Relaxed structures: Sc2S2Se

In Sc2S2Se, every Sc atom was replaced by Al, In or Lu. Each began in the structure of Sc2S2Se, and the atoms and the lattice relaxed within its symmetry.

Sc2S2Se (Immm), relaxed in optB88-vdW (VASP):
{"group": "Immm", "cell": {"a": 3.759, "b": 5.117, "c": 11.767}, "sites": [["S", "4j", 0, 0.5, 0.1866], ["Sc", "4i", 0, 0, 0.1644], ["Se", "2b", 0, 0.5, 0.5]]}

Sc2S2Se (Immm), relaxed in rev-vdW-DF2 (CP2K):
{"group": "Immm", "cell": {"a": 3.739, "b": 5.096, "c": 11.723}, "sites": [["S", "4j", 0, 0.5, 0.1863], ["Sc", "4i", 0, 0, 0.1649], ["Se", "2b", 0, 0.5, 0.5]]}

Al2S2Se (Immm), relaxed in PBEsol (our DFT code):
{"group": "Immm", "cell": {"a": 3.493, "b": 4.857, "c": 11.229}, "sites": [["Al", "4i", 0, 0, 0.1648], ["S", "4j", 0, 0.5, 0.192], ["Se", "2b", 0, 0.5, 0.5]]}

Al2S2Se (Immm), relaxed in r2SCAN (our DFT code):
{"group": "Immm", "cell": {"a": 3.508, "b": 4.872, "c": 11.272}, "sites": [["Al", "4i", 0, 0, 0.1647], ["S", "4j", 0, 0.5, 0.1932], ["Se", "2b", 0, 0.5, 0.5]]}

Al2S2Se (Immm), relaxed in optB88-vdW (VASP):
{"group": "Immm", "cell": {"a": 3.529, "b": 4.909, "c": 11.289}, "sites": [["Al", "4i", 0, 0, 0.1655], ["S", "4j", 0, 0.5, 0.1919], ["Se", "2b", 0, 0.5, 0.5]]}

Al2S2Se (Immm), relaxed in rev-vdW-DF2 (CP2K):
{"group": "Immm", "cell": {"a": 3.521, "b": 4.899, "c": 11.297}, "sites": [["Al", "4i", 0, 0, 0.1652], ["S", "4j", 0, 0.5, 0.1923], ["Se", "2b", 0, 0.5, 0.5]]}

In2S2Se (Immm), unstable to distortion according to a learned potential, relaxed in PBEsol (our DFT code):
{"group": "Immm", "cell": {"a": 3.797, "b": 5.326, "c": 12.027}, "sites": [["In", "4i", 0, 0, 0.1645], ["S", "4j", 0, 0.5, 0.191], ["Se", "2b", 0, 0.5, 0.5]]}

In2S2Se (Immm), unstable to distortion according to a learned potential, relaxed in r2SCAN (our DFT code):
{"group": "Immm", "cell": {"a": 3.818, "b": 5.347, "c": 12.084}, "sites": [["In", "4i", 0, 0, 0.1643], ["S", "4j", 0, 0.5, 0.1914], ["Se", "2b", 0, 0.5, 0.5]]}

In2S2Se (Immm), unstable to distortion according to a learned potential, relaxed in optB88-vdW (VASP):
{"group": "Immm", "cell": {"a": 3.849, "b": 5.43, "c": 12.054}, "sites": [["In", "4i", 0, 0, 0.1663], ["S", "4j", 0, 0.5, 0.188], ["Se", "2b", 0, 0.5, 0.5]]}

In2S2Se (Immm), unstable to distortion according to a learned potential, relaxed in rev-vdW-DF2 (CP2K):
{"group": "Immm", "cell": {"a": 3.847, "b": 5.424, "c": 12.085}, "sites": [["In", "4i", 0, 0, 0.1662], ["S", "4j", 0, 0.5, 0.1887], ["Se", "2b", 0, 0.5, 0.5]]}

Lu2S2Se (Immm), relaxed in PBEsol (our DFT code):
{"group": "Immm", "cell": {"a": 3.877, "b": 5.237, "c": 12.219}, "sites": [["Lu", "4i", 0, 0, 0.1624], ["S", "4j", 0, 0.5, 0.1907], ["Se", "2b", 0, 0.5, 0.5]]}

Lu2S2Se (Immm), relaxed in optB88-vdW (VASP):
{"group": "Immm", "cell": {"a": 3.926, "b": 5.29, "c": 12.324}, "sites": [["Lu", "4i", 0, 0, 0.1624], ["S", "4j", 0, 0.5, 0.1903], ["Se", "2b", 0, 0.5, 0.5]]}

In2S2Se (Immm), held on the lattice of Sc2S2Se, relaxed in HSE06 (our DFT code):
{"group": "Immm", "cell": {"a": 3.757, "b": 5.103, "c": 11.893}, "sites": [["In", "4i", 0, 0, 0.1624], ["S", "4j", 0, 0.5, 0.1893], ["Se", "2b", 0, 0.5, 0.5]]}

In2S2Se (Immm), held on the lattice of Sc2S2Se, relaxed in PBEsol (our DFT code):
{"group": "Immm", "cell": {"a": 3.714, "b": 5.067, "c": 11.672}, "sites": [["In", "4i", 0, 0, 0.1643], ["S", "4j", 0, 0.5, 0.1837], ["Se", "2b", 0, 0.5, 0.5]]}

In2S2Se (Immm), held on the lattice of Sc2S2Se, relaxed in r2SCAN (our DFT code):
{"group": "Immm", "cell": {"a": 3.763, "b": 5.112, "c": 11.856}, "sites": [["In", "4i", 0, 0, 0.1628], ["S", "4j", 0, 0.5, 0.1874], ["Se", "2b", 0, 0.5, 0.5]]}

In2S2Se (Immm), held on the lattice of Sc2S2Se, relaxed in optB88-vdW (VASP):
{"group": "Immm", "cell": {"a": 3.759, "b": 5.117, "c": 11.767}, "sites": [["In", "4i", 0, 0, 0.1649], ["S", "4j", 0, 0.5, 0.1822], ["Se", "2b", 0, 0.5, 0.5]]}

In2S2Se (Immm), held on the lattice of Sc2S2Se, relaxed in rev-vdW-DF2 (CP2K):
{"group": "Immm", "cell": {"a": 3.739, "b": 5.095, "c": 11.723}, "sites": [["In", "4i", 0, 0, 0.1658], ["S", "4j", 0, 0.5, 0.1808], ["Se", "2b", 0, 0.5, 0.5]]}
